Relaxed structures from a DFT study of an N vacancy near the interface of Si4O5N2 on Si(001)

They can include metastable forms and reference structures, such as a clean host or a free molecule. Learned potentials proposed many of the starting structures, and made any amorphous part.

A periodic cell (H6N21O54Si154, charge -3), relaxed in r2SCAN:
235
Lattice="11.5491 0 0 0 11.5491 0 -0.5436 -0.5228 28.8671" pbc="T T T"
O 0.42 11.346 0.264
O 3.303 11.318 0.301
Si 9.315 3.873 0.511
Si 10.322 11.405 0.478
O 4.957 6.017 0.609
Si 4.468 7.558 0.628
Si 4.946 11.26 0.614
Si 2.17 3.568 0.67
Si 5.145 3.288 0.815
Si 9.34 7.41 0.827
Si 2.184 7.612 1.012
Si 1.852 11.355 1.111
Si 9.586 1.799 1.751
O 5.49 8.07 1.79
Si 9.568 9.524 1.876
Si 5.406 5.244 2.025
Si 1.769 5.538 2.026
Si 5.481 1.464 2.116
Si 1.844 1.828 2.231
Si 9.38 5.545 2.164
Si 5.537 9.656 2.256
Si 1.809 9.442 2.392
Si 7.598 1.733 3.209
Si 7.637 9.631 3.327
Si 11.349 1.856 3.388
Si 7.378 5.602 3.351
Si 11.373 5.57 3.406
Si 3.619 5.563 3.521
Si 11.313 9.457 3.486
Si 3.702 1.723 3.625
Si 3.698 9.569 3.726
Si 7.48 3.657 4.696
Si 7.499 7.599 4.668
Si 7.591 -0.076 4.762
Si 11.357 3.706 4.835
Si 11.344 7.505 4.798
Si 11.351 11.444 4.767
Si 3.679 3.683 4.917
Si 3.689 7.521 4.877
Si 3.645 11.446 5.046
Si 9.394 3.701 6.138
Si 9.398 7.528 6.12
Si 9.465 -0.11 6.172
Si 1.72 3.68 6.226
Si 5.639 3.679 6.198
Si 1.721 7.539 6.18
Si 5.646 7.556 6.165
Si 1.661 11.428 6.239
Si 5.672 11.425 6.196
Si 9.441 1.793 7.546
Si 5.641 5.627 7.535
Si 9.415 5.626 7.521
Si 1.705 9.474 7.532
Si 5.621 9.484 7.532
Si 9.436 9.476 7.489
Si 1.713 1.777 7.599
Si 5.625 1.768 7.571
Si 1.733 5.627 7.562
Si 3.675 1.752 8.906
Si 7.531 1.76 8.931
Si 11.35 1.775 8.944
Si 3.691 5.635 8.905
Si 7.529 5.631 8.935
Si 11.347 5.627 8.918
Si 3.652 9.494 8.865
Si 7.538 9.492 8.901
Si 11.348 9.485 8.897
Si -0.185 -0.159 10.31
Si 3.658 -0.168 10.281
Si 7.52 -0.161 10.315
Si -0.175 3.692 10.291
Si 3.681 3.676 10.253
Si 7.519 3.682 10.268
Si -0.178 7.585 10.267
Si 3.659 7.591 10.254
Si 7.53 7.582 10.272
Si 9.434 3.643 11.614
Si 1.77 3.654 11.631
Si 5.595 3.685 11.62
Si 1.747 7.56 11.643
Si 9.46 7.61 11.621
Si 5.585 7.658 11.602
Si 1.758 -0.17 11.68
Si 5.563 -0.161 11.659
Si 9.45 -0.155 11.684
Si 9.481 5.617 12.838
Si 5.54 5.693 12.844
Si 5.56 1.76 13.012
Si 1.756 5.59 12.957
Si 1.75 1.752 13.064
Si 9.439 1.759 13.061
Si 1.802 9.46 13.069
Si 5.614 9.522 13.11
Si 9.444 9.493 13.079
Si 7.515 5.772 14.05
Si -0.212 5.446 14.254
Si 3.697 5.675 14.313
Si -0.185 1.71 14.45
Si 7.474 1.727 14.392
Si 3.682 1.81 14.446
Si -0.15 9.418 14.402
Si 3.707 9.456 14.53
Si 7.552 9.617 14.529
Si 7.326 3.861 15.302
Si -0.128 7.366 15.543
Si 7.525 7.539 15.603
Si -0.188 -0.24 15.817
Si 3.744 -0.107 15.826
Si -0.26 3.622 15.838
Si 3.616 3.808 15.754
Si 3.736 7.472 15.882
Si 7.622 -0.025 16.061
Si 9.072 3.862 16.757
Si 5.625 4.447 16.816
Si 9.483 7.086 16.788
Si 1.688 6.875 16.929
Si 1.751 0.179 17.027
Si 5.785 6.792 16.969
H 1.719 1.676 17.061
Si 1.703 4.382 17.06
Si 5.588 -0.058 17.327
N 9.286 5.428 17.434
Si 9.678 -0.043 17.479
O 8.311 2.764 17.8
O 1.391 7.842 18.242
O 5.378 10.109 18.261
N 5.657 1.335 18.446
O 6.04 3.944 18.369
N 9.762 7.635 18.435
O 10.246 1.119 18.537
O 6.292 6.978 18.531
O 9.462 10.242 18.488
Si 6.907 2.594 18.617
O 1.981 3.716 18.553
Si 9.694 6.006 18.969
Si 1.854 -0.055 19.359
Si 9.375 8.937 19.44
O 11.132 5.449 19.478
N 3.567 -0.11 19.649
O 3.424 8.665 19.615
Si 4.444 9.934 19.602
Si 1.811 8.369 19.701
Si 4.548 1.317 19.804
Si 7.137 7.052 19.919
Si 10.87 1.33 20.035
N 1.05 1.489 19.959
Si 1.925 3.044 20.029
N 1.183 9.989 20.044
O 7.414 2.305 20.121
N 8.483 5.915 20.149
N 7.796 8.659 20.054
N 3.492 2.534 20.569
O 1.352 7.103 20.698
O 7.557 -0.311 20.836
Si 0.436 5.7 20.844
O 10.372 9.031 20.775
O 10.598 0 20.906
O 10.149 2.51 20.893
O 5.422 9.699 20.873
O 1.328 4.293 20.982
H 6.138 6.816 20.96
Si 7.033 9.73 21.134
Si -0.101 10.203 21.169
Si 7.056 1.179 21.253
N 5.373 1.168 21.361
Si 9.013 5.652 21.769
N 10.744 5.85 22.05
H 2.896 0.555 22.092
Si 3.884 1.635 22.078
O 8.6 4.153 22.223
Si 9.256 2.686 22.264
O 8.015 1.647 22.468
O 8.144 6.76 22.548
O 0.567 10.409 22.639
O 7.386 9.298 22.666
O 5.755 7.46 23.405
Si 7.351 7.842 23.424
O 10.202 2.47 23.548
O 3.954 2.078 23.646
H 1.141 4.677 23.756
Si 10.89 6.15 23.758
O 10.802 7.761 24.046
Si 1.04 10.908 24.134
O 2.551 -0.058 24.34
N 0.838 5.476 24.299
O 3.282 8.067 24.296
O 9.55 5.566 24.448
O 0.094 0.58 24.598
H 7.411 4.349 24.734
Si 4.767 7.503 24.68
Si 3.599 1.056 24.909
Si 10.531 1.697 24.928
N 7.937 7.825 25.03
N 0.91 9.485 25.053
O 4.691 5.984 25.285
Si 10.922 8.789 25.3
O 4.948 0.316 25.41
O 9.84 9.99 25.378
N 7.296 4.965 25.53
Si 2.229 8.504 25.48
O 9.244 0.969 25.591
Si 8.552 6.188 25.759
N 5.383 8.626 25.828
Si 1.384 5.553 25.936
O -0.46 2.802 25.951
N 7.29 10.602 26.016
O 3.012 1.94 26.125
Si 7.061 8.881 26.076
Si 5.75 5.154 26.239
O 1.861 7.085 26.174
Si 8.928 11.052 26.216
O 2.518 4.466 26.326
O 2.967 9.44 26.56
Si 5.95 -0.047 26.659
O 10.937 7.994 26.703
N 5.093 3.645 26.775
Si 3.403 3.282 26.996
N 0.092 5.262 27.018
Si 10.399 6.491 27.144
Si 4.432 9.139 27.149
O 6.517 1.317 27.322
Si -0.387 3.65 27.327
O 5.969 6.082 27.562
O 7.324 8.479 27.636
Si 7.415 6.814 27.826
O 9.264 11.022 27.801
Si 6.056 2.76 27.943
N 5.083 10.575 27.856
O 9.775 3.673 28.132
O 4.238 7.967 28.223
O 0.613 2.824 28.279
O 7.373 3.481 28.532
H 1.038 7.348 28.562
N 3.142 2.98 28.698
O 10.15 6.667 28.746

A periodic cell (H6N21O54Si154, charge -2, net moment 1 μB), relaxed in r2SCAN:
235
Lattice="11.5491 0 0 0 11.5491 0 -0.5436 -0.5228 28.8671" pbc="T T T"
O 0.427 11.346 0.241
O 3.305 11.321 0.293
Si 9.3 3.862 0.516
Si 10.333 11.417 0.465
O 5.005 6.025 0.584
Si 4.479 7.554 0.629
Si 4.945 11.263 0.626
Si 2.162 3.583 0.678
Si 5.132 3.282 0.825
Si 9.409 7.423 0.927
Si 2.195 7.609 1.017
Si 1.853 11.361 1.102
Si 9.58 1.795 1.75
O 5.506 8.078 1.779
Si 9.573 9.562 1.9
Si 5.416 5.245 2.016
Si 1.772 5.542 2.037
Si 5.477 1.462 2.125
Si 1.836 1.832 2.224
Si 9.382 5.516 2.188
Si 5.536 9.659 2.263
Si 1.813 9.448 2.386
Si 7.593 1.735 3.211
Si 7.631 9.635 3.34
Si 11.345 1.856 3.386
Si 7.373 5.604 3.362
Si 11.382 5.57 3.42
Si 3.629 5.569 3.516
Si 11.325 9.46 3.498
Si 3.692 1.726 3.624
Si 3.697 9.57 3.729
Si 7.48 3.655 4.705
Si 7.501 7.601 4.679
Si 7.591 -0.07 4.77
Si 11.358 3.702 4.841
Si 11.343 7.507 4.81
Si 11.35 11.45 4.775
Si 3.681 3.687 4.914
Si 3.69 7.522 4.88
Si 3.643 11.448 5.046
Si 9.395 3.701 6.144
Si 9.397 7.53 6.132
Si 9.464 -0.109 6.179
Si 1.725 3.682 6.227
Si 5.637 3.681 6.202
Si 1.724 7.539 6.186
Si 5.645 7.558 6.17
Si 1.662 11.428 6.243
Si 5.669 11.428 6.198
Si 5.64 5.628 7.537
Si 9.418 5.625 7.526
Si 1.706 9.474 7.534
Si 5.62 9.486 7.534
Si 9.436 9.478 7.496
Si 1.716 1.779 7.6
Si 5.624 1.769 7.573
Si 9.443 1.794 7.551
Si 1.734 5.626 7.566
Si 3.676 1.751 8.907
Si 7.531 1.761 8.932
Si 11.353 1.776 8.945
Si 3.691 5.635 8.908
Si 7.529 5.631 8.936
Si 11.348 5.626 8.921
Si 3.652 9.494 8.867
Si 7.536 9.493 8.903
Si 11.349 9.485 8.898
Si -0.183 -0.159 10.31
Si 3.658 -0.168 10.281
Si 7.519 -0.159 10.316
Si -0.173 3.691 10.292
Si 3.682 3.676 10.254
Si 7.519 3.682 10.269
Si -0.178 7.585 10.269
Si 3.659 7.592 10.255
Si 7.53 7.582 10.273
Si 9.435 3.642 11.614
Si 1.771 3.652 11.633
Si 5.595 3.684 11.62
Si 1.747 7.559 11.645
Si 9.46 7.608 11.622
Si 5.584 7.656 11.603
Si 1.759 -0.171 11.68
Si 5.563 -0.161 11.659
Si 9.45 -0.154 11.682
Si 9.481 5.615 12.838
Si 5.54 5.691 12.843
Si 5.561 1.758 13.012
Si 1.756 5.587 12.957
Si 1.751 1.751 13.063
Si 9.44 1.759 13.059
Si 1.803 9.46 13.069
Si 5.615 9.522 13.107
Si 9.445 9.493 13.076
Si 7.516 5.769 14.049
Si -0.212 5.443 14.252
Si 3.698 5.671 14.311
Si -0.184 1.708 14.447
Si 7.475 1.725 14.389
Si 3.682 1.808 14.445
Si -0.15 9.417 14.399
Si 3.71 9.454 14.526
Si 7.554 9.617 14.523
Si 7.325 3.857 15.3
Si -0.126 7.365 15.537
Si 7.523 7.54 15.599
Si -0.185 -0.243 15.815
Si 3.747 -0.11 15.825
Si -0.26 3.618 15.836
Si 3.618 3.805 15.753
Si 3.736 7.471 15.876
Si 7.623 -0.026 16.059
Si 9.072 3.859 16.752
Si 5.626 4.444 16.816
Si 9.483 7.086 16.778
Si 1.689 6.874 16.924
Si 1.754 0.177 17.023
Si 5.781 6.791 16.962
H 1.726 1.674 17.06
Si 1.705 4.378 17.057
Si 5.591 -0.06 17.325
N 9.281 5.429 17.425
Si 9.679 -0.046 17.475
O 8.315 2.764 17.801
O 1.389 7.838 18.238
O 5.383 10.107 18.261
N 5.661 1.332 18.446
O 6.044 3.943 18.37
N 9.761 7.634 18.43
O 10.248 1.114 18.535
O 6.28 6.98 18.529
O 9.46 10.242 18.488
Si 6.911 2.592 18.616
O 1.982 3.716 18.553
Si 9.693 6.005 18.955
Si 1.856 -0.058 19.354
Si 9.378 8.936 19.435
O 11.128 5.441 19.466
N 3.568 -0.112 19.648
O 3.425 8.662 19.611
Si 4.444 9.932 19.597
Si 1.812 8.368 19.693
Si 4.55 1.314 19.8
Si 7.133 7.054 19.906
Si 10.874 1.325 20.031
N 1.053 1.486 19.957
Si 1.928 3.039 20.025
N 1.185 9.987 20.044
O 7.417 2.299 20.121
N 8.48 5.915 20.139
N 7.799 8.655 20.054
N 3.492 2.529 20.57
O 1.352 7.099 20.691
Si 0.441 5.695 20.821
O 10.372 9.029 20.774
O 7.562 -0.318 20.854
O 10.605 0 20.913
O 10.151 2.507 20.888
O 5.421 9.693 20.871
O 1.331 4.293 20.979
H 6.148 6.817 20.963
Si 7.03 9.725 21.129
Si -0.099 10.199 21.167
Si 7.056 1.176 21.253
N 5.374 1.162 21.361
Si 9.013 5.642 21.744
N 10.746 5.849 22.033
H 2.898 0.545 22.096
Si 3.884 1.627 22.074
O 8.614 4.153 22.233
Si 9.259 2.678 22.256
O 8.013 1.649 22.47
O 8.148 6.717 22.582
O 0.567 10.392 22.645
O 7.371 9.27 22.665
O 5.728 7.435 23.412
Si 7.32 7.814 23.401
O 10.2 2.47 23.546
O 3.952 2.074 23.643
H 1.303 4.826 23.678
Si 10.932 6.169 23.718
O 10.781 7.774 24.006
Si 1.033 10.905 24.134
N 0.863 5.503 24.287
O 3.262 8.051 24.328
O 2.539 -0.055 24.356
O 9.623 5.564 24.484
O 0.076 0.566 24.597
Si 4.752 7.501 24.697
H 7.434 4.311 24.761
Si 3.59 1.065 24.91
Si 10.52 1.689 24.919
N 7.906 7.785 25.025
N 0.891 9.484 25.069
O 4.686 5.99 25.326
Si 10.895 8.797 25.264
O 9.806 9.987 25.342
O 4.931 0.314 25.421
N 7.297 4.981 25.508
Si 2.208 8.506 25.506
O 9.225 0.969 25.579
Si 8.557 6.181 25.63
N 5.384 8.623 25.836
Si 1.352 5.57 25.94
O -0.474 2.784 25.954
N 7.281 10.593 26.016
O 3.012 1.971 26.116
Si 7.057 8.878 26.066
Si 5.757 5.151 26.242
O 1.812 7.1 26.213
Si 8.918 11.053 26.205
O 2.48 4.493 26.372
O 2.961 9.44 26.577
Si 5.939 -0.049 26.662
O 10.834 7.972 26.652
N 5.089 3.667 26.791
Si 3.389 3.302 27.008
N -0.004 5.272 26.952
Si 10.345 6.501 27.181
Si 4.427 9.139 27.16
O 6.51 1.32 27.315
Si -0.419 3.646 27.317
O 6.08 6.099 27.535
O 7.4 8.456 27.61
O 9.269 11.009 27.785
N 5.093 10.563 27.866
Si 6.042 2.754 27.958
Si 7.444 6.85 27.97
O 9.749 3.677 28.126
O 4.262 7.935 28.203
O 0.611 2.877 28.273
O 7.359 3.49 28.532
H 1.057 7.331 28.559
N 3.135 2.988 28.703
O 10.174 6.682 28.781

A periodic cell (H6N21O54Si154, charge -1), relaxed in r2SCAN:
235
Lattice="11.5491 0 0 0 11.5491 0 -0.5436 -0.5228 28.8671" pbc="T T T"
O 3.303 11.324 0.317
O 0.414 11.352 0.28
Si 9.303 3.878 0.509
Si 10.316 11.409 0.471
O 4.968 6.024 0.603
Si 4.463 7.561 0.633
Si 4.946 11.261 0.616
Si 2.158 3.575 0.67
Si 5.132 3.287 0.812
Si 9.352 7.412 0.861
Si 2.176 7.614 1.012
Si 1.849 11.359 1.117
Si 9.582 1.805 1.752
O 5.465 8.066 1.818
Si 9.574 9.535 1.884
Si 5.406 5.248 2.019
Si 1.769 5.545 2.033
Si 5.475 1.468 2.123
Si 1.838 1.833 2.236
Si 9.385 5.538 2.177
Si 5.528 9.656 2.264
Si 1.808 9.444 2.395
Si 7.593 1.734 3.219
Si 7.632 9.631 3.329
Si 11.342 1.861 3.393
Si 7.377 5.604 3.352
Si 11.377 5.568 3.415
Si 3.621 5.572 3.521
Si 11.313 9.466 3.489
Si 3.695 1.726 3.631
Si 3.692 9.576 3.736
Si 7.488 3.66 4.697
Si 7.498 7.601 4.663
Si 7.587 -0.076 4.763
Si 11.363 3.707 4.843
Si 11.345 7.51 4.796
Si 11.348 11.451 4.769
Si 3.683 3.689 4.916
Si 3.69 7.526 4.877
Si 3.637 11.452 5.053
Si 9.4 3.703 6.144
Si 9.397 7.532 6.118
Si 1.655 -0.112 6.246
Si 9.463 -0.105 6.173
Si 1.728 3.68 6.231
Si 5.643 3.676 6.195
Si 1.722 7.542 6.18
Si 5.648 7.558 6.164
Si 5.669 11.427 6.195
Si 5.65 5.628 7.536
Si 9.415 5.63 7.525
Si 1.704 9.479 7.53
Si 5.624 9.484 7.533
Si 9.438 9.479 7.493
Si 1.719 1.78 7.607
Si 5.63 1.768 7.574
Si 9.445 1.795 7.553
Si 1.738 5.63 7.566
Si 3.682 1.753 8.908
Si 7.534 1.762 8.935
Si 11.356 1.778 8.948
Si 3.697 5.634 8.901
Si 7.533 5.631 8.939
Si 11.349 5.631 8.916
Si 3.652 9.498 8.857
Si 7.538 9.492 8.901
Si 11.35 9.487 8.894
Si 3.664 7.597 10.243
Si -0.178 -0.16 10.307
Si 3.664 -0.167 10.276
Si 7.525 -0.158 10.314
Si -0.175 3.695 10.288
Si 3.687 3.678 10.251
Si 7.523 3.684 10.271
Si -0.175 7.587 10.265
Si 7.533 7.584 10.273
Si 9.438 3.645 11.617
Si 1.774 3.657 11.631
Si 5.599 3.687 11.624
Si 1.751 7.56 11.646
Si 9.464 7.607 11.625
Si 5.585 7.66 11.603
Si 1.766 -0.171 11.68
Si 5.568 -0.161 11.659
Si 9.456 -0.154 11.681
Si 9.483 5.615 12.843
Si 5.542 5.696 12.845
Si 5.568 1.759 13.014
Si 1.76 5.588 12.959
Si 1.753 1.753 13.059
Si 9.445 1.76 13.057
Si 1.808 9.46 13.075
Si 5.62 9.522 13.109
Si 9.452 9.493 13.075
Si 7.518 5.774 14.046
Si -0.209 5.441 14.251
Si 3.701 5.671 14.309
Si -0.179 1.706 14.443
Si 7.482 1.724 14.387
Si 3.683 1.807 14.441
Si -0.146 9.417 14.4
Si 3.718 9.455 14.527
Si 7.56 9.62 14.519
Si 7.334 3.86 15.293
Si -0.121 7.363 15.538
Si 7.535 7.544 15.6
Si -0.177 -0.242 15.815
Si 3.748 -0.109 15.825
Si -0.258 3.614 15.836
Si 3.621 3.806 15.75
Si 3.745 7.469 15.877
Si 7.625 -0.021 16.062
Si 9.074 3.86 16.756
Si 5.631 4.444 16.811
Si 9.49 7.08 16.79
Si 1.695 6.877 16.931
Si 1.759 0.174 17.029
H 1.74 1.672 17.035
Si 5.791 6.797 16.968
Si 1.709 4.371 17.065
Si 5.589 -0.058 17.332
N 9.291 5.425 17.427
Si 9.684 -0.049 17.482
O 8.31 2.755 17.782
O 1.395 7.838 18.237
O 5.378 10.103 18.248
N 5.657 1.337 18.438
O 6.05 3.944 18.357
N 9.765 7.632 18.429
O 10.253 1.116 18.525
O 6.293 6.974 18.525
O 9.458 10.232 18.473
Si 6.912 2.589 18.615
O 1.986 3.707 18.55
Si 9.696 6.002 18.968
Si 1.858 -0.058 19.365
Si 9.376 8.933 19.439
O 11.136 5.445 19.468
N 3.572 -0.112 19.638
O 3.427 8.661 19.601
Si 4.446 9.93 19.597
Si 1.815 8.367 19.701
Si 4.55 1.316 19.804
Si 7.136 7.05 19.918
Si 10.873 1.326 20.032
N 1.053 1.484 19.952
Si 1.929 3.038 20.032
N 7.797 8.655 20.05
N 1.187 9.986 20.041
O 7.423 2.296 20.112
N 8.483 5.913 20.142
N 3.494 2.529 20.568
O 1.353 7.099 20.69
O 7.562 -0.317 20.834
Si 0.438 5.696 20.837
O 10.376 9.026 20.767
O 10.599 -0.007 20.894
O 10.153 2.506 20.886
O 5.425 9.695 20.865
O 1.329 4.29 20.975
H 6.134 6.812 20.956
Si 7.035 9.727 21.133
Si -0.099 10.198 21.168
Si 7.062 1.174 21.251
N 5.379 1.166 21.355
Si 9.011 5.646 21.762
N 10.744 5.85 22.041
H 2.907 0.546 22.09
Si 3.891 1.63 22.08
O 8.605 4.149 22.219
Si 9.261 2.682 22.26
O 8.02 1.643 22.464
O 8.14 6.744 22.557
O 0.566 10.405 22.638
O 7.384 9.286 22.664
O 5.742 7.457 23.408
Si 7.337 7.831 23.417
O 10.205 2.472 23.546
O 3.958 2.074 23.646
H 1.185 4.711 23.737
Si 10.904 6.154 23.744
O 10.79 7.761 24.04
Si 1.036 10.907 24.134
O 2.547 -0.058 24.344
N 0.844 5.483 24.295
O 3.271 8.066 24.31
O 9.57 5.558 24.453
O 0.086 0.573 24.598
Si 4.757 7.504 24.685
H 7.416 4.336 24.75
Si 3.594 1.058 24.91
Si 10.526 1.693 24.924
N 7.92 7.804 25.033
N 0.901 9.485 25.059
O 4.683 5.984 25.293
Si 10.91 8.793 25.29
O 4.94 0.317 25.421
O 9.823 9.987 25.366
N 7.293 4.97 25.531
Si 2.217 8.506 25.491
O 9.234 0.97 25.587
Si 8.558 6.182 25.703
N 5.38 8.622 25.837
Si 1.366 5.561 25.939
O -0.466 2.793 25.955
N 7.285 10.596 26.024
O 3.008 1.95 26.123
Si 7.057 8.877 26.078
Si 5.744 5.155 26.236
O 1.839 7.09 26.192
Si 8.922 11.053 26.209
O 2.495 4.477 26.353
O 2.958 9.436 26.576
Si 5.946 -0.045 26.662
O 10.898 7.994 26.694
N 5.085 3.654 26.784
Si 3.391 3.288 26.996
N 0.049 5.268 26.997
Si 10.373 6.502 27.153
Si 4.427 9.141 27.154
O 6.514 1.32 27.329
Si -0.41 3.651 27.32
O 5.989 6.094 27.55
O 7.346 8.464 27.634
O 9.265 11.022 27.797
Si 6.046 2.761 27.945
Si 7.417 6.816 27.872
N 5.083 10.575 27.865
O 9.75 3.677 28.123
O 4.251 7.974 28.24
O 0.587 2.845 28.295
O 7.349 3.49 28.558
H 1.024 7.343 28.564
N 3.128 2.981 28.703
O 10.143 6.673 28.756

A periodic cell (H6N21O54Si154, net moment 1 μB), relaxed in r2SCAN:
235
Lattice="11.5491 0 0 0 11.5491 0 -0.5436 -0.5228 28.8671" pbc="T T T"
O 3.307 11.324 0.317
O 0.415 11.355 0.276
Si 9.295 3.87 0.513
Si 10.32 11.417 0.461
O 5.014 6.028 0.589
Si 4.481 7.557 0.638
Si 4.948 11.26 0.623
Si 2.15 3.588 0.675
Si 5.12 3.281 0.818
Si 9.412 7.427 0.936
Si 2.192 7.612 1.014
Si 1.851 11.363 1.115
Si 9.582 1.803 1.757
O 5.486 8.067 1.818
Si 9.574 9.563 1.909
Si 5.415 5.245 2.016
Si 1.776 5.548 2.043
Si 5.474 1.466 2.13
Si 1.837 1.836 2.234
Si 9.388 5.518 2.195
Si 5.529 9.657 2.272
Si 1.812 9.447 2.39
Si 7.591 1.733 3.224
Si 7.628 9.636 3.346
Si 11.345 1.862 3.395
Si 7.377 5.601 3.365
Si 11.388 5.569 3.429
Si 3.632 5.573 3.521
Si 11.326 9.466 3.503
Si 3.692 1.726 3.634
Si 3.692 9.575 3.739
Si 7.49 3.655 4.706
Si 7.497 7.6 4.674
Si 7.585 -0.07 4.774
Si 11.364 3.704 4.849
Si 11.347 7.51 4.806
Si 11.348 11.455 4.774
Si 3.688 3.689 4.916
Si 3.694 7.524 4.879
Si 3.636 11.451 5.054
Si 9.402 3.703 6.15
Si 9.397 7.533 6.124
Si 1.656 -0.111 6.247
Si 9.463 -0.103 6.178
Si 1.732 3.683 6.231
Si 5.643 3.675 6.2
Si 1.726 7.54 6.184
Si 5.646 7.557 6.171
Si 5.666 11.428 6.2
Si 5.65 5.628 7.541
Si 9.414 5.63 7.531
Si 1.702 9.479 7.532
Si 5.622 9.485 7.537
Si 9.436 9.481 7.498
Si 1.716 1.782 7.608
Si 5.629 1.767 7.578
Si 9.444 1.795 7.559
Si 1.739 5.63 7.571
Si 3.679 1.753 8.908
Si 7.533 1.761 8.938
Si 3.697 5.633 8.904
Si 7.532 5.631 8.943
Si 11.349 5.632 8.92
Si 3.65 9.499 8.858
Si 7.536 9.492 8.904
Si 11.349 9.486 8.897
Si 11.356 1.78 8.951
Si 3.662 7.598 10.243
Si -0.179 -0.16 10.307
Si 3.661 -0.167 10.275
Si 7.524 -0.158 10.316
Si -0.177 3.695 10.29
Si 3.685 3.677 10.252
Si 7.522 3.683 10.272
Si -0.177 7.587 10.267
Si 7.532 7.584 10.274
Si 9.436 3.645 11.617
Si 1.772 3.657 11.631
Si 5.597 3.686 11.624
Si 1.749 7.56 11.646
Si 9.462 7.606 11.626
Si 5.583 7.66 11.603
Si 1.764 -0.171 11.68
Si 5.565 -0.16 11.658
Si 9.454 -0.154 11.681
Si 9.48 5.615 12.843
Si 5.539 5.696 12.843
Si 5.565 1.758 13.014
Si 1.758 5.587 12.958
Si 1.75 1.753 13.059
Si 9.444 1.76 13.057
Si 1.806 9.461 13.075
Si 5.617 9.523 13.106
Si 9.45 9.494 13.074
Si 7.515 5.774 14.044
Si -0.212 5.44 14.248
Si 3.699 5.67 14.307
Si -0.181 1.705 14.442
Si 7.48 1.723 14.384
Si 3.681 1.807 14.44
Si -0.148 9.417 14.397
Si 3.717 9.456 14.525
Si 7.557 9.622 14.515
Si 7.33 3.858 15.289
Si -0.123 7.363 15.532
Si 7.53 7.547 15.595
Si 3.62 3.805 15.748
Si -0.177 -0.243 15.813
Si 3.747 -0.109 15.823
Si -0.26 3.613 15.834
Si 3.741 7.469 15.872
Si 7.624 -0.02 16.06
Si 9.071 3.859 16.75
Si 5.63 4.442 16.811
Si 9.487 7.084 16.781
Si 1.692 6.877 16.926
Si 1.758 0.173 17.026
H 1.739 1.672 17.032
Si 5.785 6.797 16.962
Si 1.708 4.369 17.063
Si 5.59 -0.057 17.328
N 9.284 5.428 17.416
Si 9.684 -0.048 17.479
O 8.312 2.755 17.78
O 1.39 7.841 18.23
O 5.38 10.103 18.243
N 5.659 1.336 18.436
O 6.051 3.945 18.356
N 9.764 7.632 18.422
O 10.253 1.113 18.525
O 1.988 3.707 18.548
O 6.285 6.977 18.521
O 9.457 10.233 18.472
Si 6.913 2.589 18.613
Si 9.695 6.003 18.954
Si 1.859 -0.059 19.361
Si 9.379 8.933 19.434
O 11.133 5.438 19.452
N 3.573 -0.113 19.635
O 3.427 8.659 19.592
Si 4.446 9.929 19.589
Si 1.816 8.368 19.691
Si 4.551 1.315 19.801
Si 7.134 7.052 19.906
Si 10.876 1.323 20.03
N 1.055 1.483 19.95
Si 1.931 3.035 20.027
N 7.8 8.652 20.047
N 1.189 9.985 20.041
O 7.425 2.295 20.112
N 8.481 5.913 20.132
N 3.495 2.525 20.569
O 1.355 7.096 20.68
O 7.566 -0.32 20.843
Si 0.443 5.693 20.812
O 10.376 9.025 20.765
O 10.606 -0.006 20.901
O 10.155 2.505 20.883
O 5.424 9.691 20.858
O 1.332 4.291 20.969
H 6.142 6.814 20.955
Si 7.032 9.724 21.123
Si 7.062 1.173 21.249
Si -0.097 10.195 21.167
N 5.38 1.162 21.354
Si 9.013 5.639 21.74
N 10.748 5.852 22.022
H 2.908 0.538 22.095
Si 3.89 1.624 22.077
O 8.618 4.15 22.226
Si 9.264 2.676 22.254
O 8.019 1.645 22.464
O 8.141 6.712 22.576
O 0.566 10.387 22.645
O 7.368 9.267 22.658
O 5.718 7.438 23.411
Si 7.31 7.811 23.39
O 10.203 2.472 23.546
O 3.957 2.069 23.646
H 1.33 4.85 23.675
Si 10.94 6.171 23.706
O 10.775 7.773 24.003
Si 1.032 10.902 24.135
N 0.864 5.506 24.288
O 3.255 8.052 24.342
O 2.538 -0.058 24.361
O 9.63 5.555 24.467
O 0.073 0.561 24.598
Si 4.746 7.502 24.698
H 7.435 4.291 24.772
Si 3.587 1.063 24.911
Si 10.52 1.686 24.916
N 7.897 7.774 25.019
N 0.887 9.483 25.076
O 4.682 5.991 25.33
Si 10.89 8.796 25.261
O 9.799 9.984 25.34
O 4.927 0.314 25.432
N 7.297 4.976 25.505
Si 2.201 8.505 25.518
O 9.222 0.971 25.581
Si 8.559 6.173 25.588
N 5.384 8.619 25.844
Si 1.337 5.574 25.944
O -0.473 2.775 25.959
N 7.279 10.589 26.023
O 3.01 1.974 26.119
Si 7.059 8.873 26.064
Si 5.756 5.152 26.236
O 1.8 7.101 26.23
Si 8.917 11.053 26.199
O 2.462 4.497 26.391
O 10.814 7.97 26.65
O 2.956 9.429 26.599
Si 5.94 -0.048 26.664
N 5.084 3.673 26.799
N -0.03 5.274 26.947
Si 3.38 3.306 27.003
Si 10.318 6.505 27.178
Si 4.429 9.138 27.163
O 6.509 1.32 27.327
Si -0.437 3.648 27.31
O 6.091 6.1 27.529
O 7.417 8.445 27.607
O 9.267 11.011 27.786
N 5.095 10.564 27.874
Si 6.035 2.755 27.956
Si 7.439 6.851 27.996
O 9.722 3.679 28.113
O 4.287 7.947 28.23
O 0.574 2.886 28.3
O 7.334 3.489 28.575
H 1.047 7.323 28.559
N 3.12 2.989 28.707
O 10.168 6.691 28.785
